Relaxed crystal structures

GdBiF6 (Amm2), relaxed in r2SCAN:
{"group": "Amm2", "cell": {"a": 7.123, "b": 3.736, "c": 7.82}, "sites": [["Gd", "2a", 0, 0, 0], ["Bi", "2b", 0.5, 0, 0.5053], ["F", "2a", 0, 0, 0.2987], ["F", "2b", 0.5, 0, 0.2149], ["F", "4c", 0.1765, 0, 0.5939], ["F", "4c", 0.3157, 0, 0.9122]]}

GdPd2Bi (I4/mmm), relaxed in r2SCAN:
{"group": "I4/mmm", "cell": {"a": 4.836, "c": 7.102}, "sites": [["Gd", "2a", 0, 0, 0], ["Bi", "2b", 0, 0, 0.5], ["Pd", "4d", 0, 0.5, 0.25]]}

GdPd6Bi (Fm-3m), relaxed in r2SCAN:
{"group": "Fm-3m", "cell": {"a": 8.204}, "sites": [["Gd", "4a", 0, 0, 0], ["Bi", "4b", 0.5, 0.5, 0.5], ["Pd", "24d", 0, 0.25, 0.25]]}

GdRhBi (Pnma), relaxed in r2SCAN:
{"group": "Pnma", "cell": {"a": 7.302, "b": 4.71, "c": 7.957}, "sites": [["Gd", "4c", 0.013, 0.25, 0.6982], ["Rh", "4c", 0.2919, 0.25, 0.4218], ["Bi", "4c", 0.1856, 0.25, 0.0916]]}

GdPd8Bi (P4/m), relaxed in r2SCAN:
{"group": "P4/m", "cell": {"a": 6.376, "c": 4.153}, "sites": [["Gd", "1a", 0, 0, 0], ["Bi", "1d", 0.5, 0.5, 0.5], ["Pd", "4j", 0.1943, 0.4032, 0], ["Pd", "4k", 0.6954, 0.9033, 0.5]]}

GdPd6Pt2Bi (Amm2), relaxed in r2SCAN:
{"group": "Amm2", "cell": {"a": 4.105, "b": 4.078, "c": 20.143}, "sites": [["Gd", "2a", 0, 0, 0], ["Pt", "2b", 0.5, 0, 0.5015], ["Pd", "2b", 0.5, 0, 0.1034], ["Pd", "2a", 0, 0, 0.604], ["Bi", "2a", 0, 0, 0.2075], ["Pd", "2b", 0.5, 0, 0.7029], ["Pd", "2b", 0.5, 0, 0.3048], ["Pd", "2a", 0, 0, 0.8037], ["Pd", "2a", 0, 0, 0.3999], ["Pt", "2b", 0.5, 0, 0.8978]]}
